Relaxed surfaces of InMg11Zn4S16 (I4/mmm)

Miller indices refer to the conventional cell with roughly a = 10.4 Å, c = 10.4 Å. A slab's termination, or an adsorbate's site, needn't be the most stable one. Unless it was free, the lattice is the bulk crystal's, which may come from another functional.

A (001) slab (2 In, 22 Mg, 32 S and 8 Zn atoms), relaxed in r2SCAN with the first 32 atoms held:
64
Lattice="10.3778 0 0 0 10.3778 0 0 0 22.1908" pbc="T T F"
S 5.189 5.189 9.749
S 0 0 9.806
Mg 2.615 0 9.8
S 5.189 0 9.777
Mg 7.762 0 9.8
Mg 0 2.615 9.8
S 2.594 2.594 9.777
Mg 5.189 2.573 9.755
S 7.783 2.594 9.777
S 0 5.189 9.777
Mg 2.573 5.189 9.755
Mg 7.804 5.189 9.755
Mg 0 7.762 9.8
S 2.594 7.783 9.777
Mg 5.189 7.804 9.755
S 7.783 7.783 9.777
Mg 0 0 12.385
S 2.598 0 12.385
Mg 5.189 0 12.385
S 7.78 0 12.385
S 0 2.598 12.385
Zn 2.573 2.573 12.385
S 5.189 2.579 12.385
Zn 7.805 2.573 12.385
Mg 0 5.189 12.385
S 2.579 5.189 12.385
In 5.189 5.189 12.385
S 7.798 5.189 12.385
S 0 7.78 12.385
Zn 2.573 7.805 12.385
S 5.189 7.798 12.385
Zn 7.805 7.805 12.385
In 0 0 5.686
S 2.71 0.278 7.102
S 5.631 2.615 7.101
S 10.1 2.71 7.102
S 2.615 4.747 7.101
Mg 5.189 5.189 7.117
S 7.762 5.631 7.101
S 0.278 7.668 7.102
S 4.747 7.762 7.101
S 7.668 10.1 7.102
Mg 5.189 0 7.18
Mg 0 5.189 7.18
Zn 7.857 2.195 7.32
Zn 2.195 2.521 7.32
Zn 8.182 7.857 7.32
Zn 2.521 8.182 7.32
Mg 2.585 -0.001 14.846
Mg 7.793 0.001 14.846
Mg 0.001 2.585 14.846
Mg -0.001 7.793 14.846
Mg 5.188 2.551 14.87
Mg 2.551 5.19 14.87
Mg 7.827 5.188 14.87
Mg 5.19 7.827 14.87
S 2.606 2.606 14.983
S 7.772 2.606 14.983
S 5.189 5.189 15.047
S 2.606 7.772 14.983
S 7.772 7.772 14.983
S 0 0 15.088
S 5.189 0 15.084
S 0 5.189 15.084

A (100) slab (2 In, 22 Mg, 32 S and 8 Zn atoms), relaxed in r2SCAN with the first 32 atoms held:
64
Lattice="10.3778 0 0 0 10.4297 0 0 0 22.1446" pbc="T T F"
Mg 5.189 2.585 9.743
Zn 2.573 5.215 9.743
S 5.189 5.215 9.749
Zn 7.805 5.215 9.743
Mg 5.189 7.845 9.743
S 0 0 9.779
Zn 2.616 0 9.786
S 5.189 0 9.761
Zn 7.762 0 9.786
Mg 0 2.63 9.785
S 2.594 2.607 9.764
S 7.783 2.607 9.764
S 0 5.215 9.768
Mg 0 7.8 9.785
S 2.594 7.822 9.764
S 7.783 7.822 9.764
Mg 0 0 12.359
S 2.591 0 12.359
Mg 5.189 0 12.359
S 7.787 0 12.359
S 0 2.607 12.359
Mg 2.573 2.585 12.359
S 5.189 2.579 12.359
Mg 7.804 2.585 12.359
Mg 0 5.215 12.359
S 2.579 5.215 12.359
In 5.189 5.215 12.359
S 7.798 5.215 12.359
S 0 7.822 12.359
Mg 2.573 7.845 12.359
Mg 7.804 7.845 12.359
S 5.189 7.851 12.359
In 0.001 -0.001 5.855
S 5.19 2.645 7.107
S -0.001 2.743 7.1
S 0 7.686 7.1
S 5.188 7.784 7.107
S 2.692 0 7.24
Mg 5.19 0 7.245
Mg 0.001 5.215 7.247
S 2.636 5.213 7.249
Mg 5.187 5.214 7.205
S 7.74 5.215 7.249
S 7.687 10.428 7.24
Mg 2.562 2.578 7.284
Mg 7.816 2.579 7.285
Mg 7.815 7.848 7.283
Mg 2.562 7.85 7.286
Zn 8.014 0.021 14.745
Zn 2.567 10.212 14.749
Zn 7.826 4.889 14.754
Zn 2.328 5.24 14.792
Mg 5.125 2.545 14.907
Mg 0.072 2.589 14.872
Mg 10.318 7.823 14.874
Mg 5.241 7.878 14.909
S 5.564 5.207 15.008
S 2.597 7.513 15.048
S 0.291 0.004 15.067
S 7.78 2.323 15.055
S 2.598 2.999 15.075
S 10.091 5.214 15.055
S 7.785 8.211 15.083
S 4.804 10.425 15.08

A (310) slab (4 In, 44 Mg, 64 S and 16 Zn atoms), relaxed in r2SCAN with the first 56 atoms held:
128
Lattice="10.4297 0 0 -5.2149 16.4087 0 0 0 29.1213" pbc="T T F"
Mg 0 1.641 12.093
S 2.607 1.641 12.093
Mg 5.215 1.641 12.093
S 7.822 1.641 12.093
S -2.607 9.845 12.093
Zn 0 9.818 12.079
S 2.607 9.845 12.093
Zn 5.215 9.872 12.106
S 0 7.385 12.917
Mg 2.585 7.391 12.933
S 5.215 7.389 12.927
Mg 7.845 7.391 12.933
Mg -2.63 15.608 12.906
S 0 15.602 12.908
Mg 2.63 15.608 12.906
S 5.215 15.592 12.912
Zn 0 4.936 13.707
S 2.607 4.923 13.733
S 7.822 4.923 13.733
S -2.636 13.127 13.733
In 0 13.127 13.733
S 2.636 13.127 13.733
Mg 5.215 13.127 13.733
Zn 5.215 4.909 13.76
S 0 2.457 14.54
Mg 2.63 2.455 14.534
Mg 7.8 2.455 14.534
S 5.215 2.46 14.55
Mg -2.63 10.646 14.561
Mg 2.63 10.646 14.561
S 0 10.651 14.559
S 5.215 10.662 14.555
S 2.607 0 15.374
Zn 5.215 0.027 15.388
S 7.822 0 15.374
S -2.607 8.204 15.374
Mg 0 8.204 15.374
S 2.607 8.204 15.374
Mg 5.215 8.204 15.374
Zn 5.215 16.382 15.361
S 5.215 5.747 16.194
S 0 5.757 16.19
Mg 2.63 5.763 16.188
Mg 7.8 5.763 16.188
S 5.215 13.949 16.198
Mg -2.63 13.954 16.215
S 0 13.952 16.209
Mg 2.63 13.954 16.215
In 0 3.282 17.015
S 2.636 3.282 17.015
Mg 5.215 3.282 17.015
S 7.794 3.282 17.015
S -2.607 11.486 17.015
Zn 0 11.473 17.042
S 2.607 11.486 17.015
Zn 5.215 11.5 16.988
In 0 0.267 6.543
S -2.375 16.259 7.18
S 2.375 16.259 7.18
Mg 0 16.122 7.484
S 5.215 13.825 7.926
S 0 13.705 8.067
Mg -2.612 13.951 8.092
Mg 2.612 13.951 8.092
S -2.613 11.393 8.733
S 2.613 11.393 8.733
Mg 0 11.406 8.94
Mg 5.215 11.55 8.94
Mg 2.595 0.532 9.541
Mg 7.835 0.532 9.541
S 5.215 9 9.527
S 0 0.873 9.596
S 0 8.984 9.634
Mg -2.606 9.07 9.733
Mg 2.606 9.07 9.733
S 5.215 0.715 9.761
Zn 5.215 14.977 10.004
Zn 0 14.756 10.302
S 2.549 6.524 10.368
S 7.881 6.524 10.368
In 5.215 6.574 10.434
S -2.68 14.667 10.53
S 2.68 14.667 10.53
Mg 0 6.594 10.565
Mg -2.658 12.24 11.184
Mg 2.658 12.24 11.184
S 0 4.15 11.34
S 5.215 4.108 11.331
S 0 12.279 11.318
Mg 2.58 4.158 11.413
Mg 7.85 4.158 11.413
S 5.215 12.16 11.363
S 0 0.781 17.729
S 5.215 0.806 17.734
Mg -2.602 8.923 17.752
Mg 2.602 8.923 17.752
S 0 9.115 17.791
Mg 2.663 0.852 17.865
Mg 7.767 0.852 17.865
S 5.215 8.8 17.982
Zn 0 6.809 18.418
Zn 5.215 6.555 18.497
S -2.589 14.852 18.607
S 2.589 14.852 18.607
S 2.3 6.555 18.735
S 8.13 6.555 18.735
Mg 5.215 14.742 18.664
Mg 0 14.754 18.728
Mg 2.667 4.116 19.431
Mg 7.763 4.116 19.431
S 5.215 4.49 19.45
S 5.215 12.287 19.36
S 0 12.268 19.515
Mg -2.658 12.533 19.519
Mg 2.658 12.533 19.519
S 0 3.813 19.607
Zn 0 1.583 20.048
Zn 5.215 1.417 20.13
S 2.921 1.732 20.335
S 7.509 1.732 20.335
Mg -2.642 15.634 21.041
Mg 2.642 15.634 21.041
S 5.215 15.959 21.054
S 0 15.611 21.247
Zn 0 13.351 21.534
Zn 5.215 13.308 21.565
S -2.865 13.286 21.896
S 2.865 13.286 21.896

A (103) slab (4 In, 44 Mg, 64 S and 16 Zn atoms), relaxed in r2SCAN with the first 56 atoms held:
128
Lattice="10.3778 0 0 -5.1889 16.4169 0 0 0 29.1892" pbc="T T F"
Mg 0 6.525 12.13
S 2.594 6.552 12.115
Mg 5.189 6.579 12.1
S 7.783 6.552 12.115
S -2.591 14.76 12.115
Mg 0 14.76 12.115
S 2.591 14.76 12.115
Mg 5.189 14.76 12.115
S 0 0.807 12.94
Zn 2.573 0.783 12.932
S 5.189 0.789 12.934
Zn 7.805 0.783 12.932
S 5.189 9.012 12.939
Mg -2.615 9.005 12.96
S 0 9.003 12.966
Mg 2.615 9.005 12.96
Mg 5.189 11.459 13.735
Mg 0 3.264 13.763
S 2.579 3.264 13.763
In 5.189 3.264 13.763
S 7.798 3.264 13.763
S -2.594 11.472 13.763
Mg 0 11.485 13.791
S 2.594 11.472 13.763
S 0 5.72 14.586
Zn 2.573 5.744 14.594
S 5.189 5.738 14.592
Zn 7.805 5.744 14.594
Mg -2.573 13.939 14.566
S 0 13.932 14.587
Mg 2.573 13.939 14.566
S 5.189 13.941 14.56
Mg 0 0.002 15.396
Mg 0 8.184 15.411
S 2.598 8.184 15.411
Mg 5.189 8.184 15.411
S 7.78 8.184 15.411
S -2.594 16.392 15.411
Mg 0 16.365 15.426
S 2.594 16.392 15.411
S 0 2.435 16.235
Zn -2.573 10.624 16.229
S 0 10.647 16.237
Zn 2.573 10.624 16.229
S 5.189 10.63 16.231
Mg 2.573 2.428 16.257
S 5.189 2.426 16.262
Mg 7.804 2.428 16.257
Mg 0 4.883 17.031
S 2.594 4.895 17.06
Mg 5.189 4.908 17.088
S 7.783 4.895 17.06
S -2.579 13.104 17.06
Mg 0 13.104 17.06
S 2.579 13.104 17.06
In 5.189 13.104 17.06
In 5.189 15.136 6.879
S -2.422 16.292 7.216
S 2.422 16.292 7.216
Mg 5.189 0.253 7.512
S 5.189 2.628 7.992
S 0 2.651 7.973
Zn 2.285 1.923 8.076
Zn 8.093 1.923 8.076
Mg 5.189 4.964 8.819
S 2.586 5.178 8.762
S 7.792 5.178 8.762
Mg 0 4.94 8.884
S 0 7.474 9.636
S 5.189 7.46 9.642
S 5.189 15.605 9.686
Mg -2.581 15.747 9.675
Mg 2.581 15.747 9.675
Zn 2.639 7.278 9.788
Zn 7.739 7.278 9.788
S 0 15.621 9.764
Mg 5.189 1.697 10.337
Mg 0 1.642 10.372
S -2.603 9.867 10.428
S 2.603 9.867 10.428
S 2.584 1.723 10.517
S 7.794 1.723 10.517
In 0 9.831 10.507
Mg 5.189 9.802 10.546
Mg 2.57 4.193 11.095
Mg 7.808 4.193 11.095
S 0 4.121 11.332
S 5.189 4.131 11.319
S 5.189 12.25 11.292
S 0 12.262 11.294
Zn -2.648 12.149 11.452
Zn 2.648 12.149 11.452
Mg 2.583 7.412 17.756
Mg 7.794 7.412 17.756
S 0 15.536 17.842
S 5.189 15.561 17.837
S 0 7.39 17.909
S 5.189 7.383 17.904
Zn -2.569 15.493 17.92
Zn 2.569 15.493 17.92
S 2.591 1.483 18.626
S 7.787 1.483 18.626
Mg 0 9.818 18.571
Mg 5.189 9.79 18.582
Mg 0 1.629 18.703
Mg 5.189 1.555 18.738
S -2.604 9.81 18.748
S 2.604 9.81 18.748
Mg -2.558 12.257 19.419
Mg 2.558 12.257 19.419
S 0 4.037 19.482
S 5.189 4 19.483
Zn 2.595 3.736 19.557
Zn 7.783 3.736 19.557
S 0 12.219 19.588
S 5.189 12.226 19.59
Mg 0 14.688 20.185
Mg 5.189 14.724 20.201
S -2.602 14.655 20.365
S 2.602 14.655 20.365
Mg 2.592 0.741 21.027
Mg 7.785 0.741 21.027
S 0 0.608 21.217
S 5.189 0.585 21.23
Mg 0 3.011 21.653
Mg 5.189 2.993 21.662
S 2.596 3.145 21.906
S 7.782 3.145 21.906
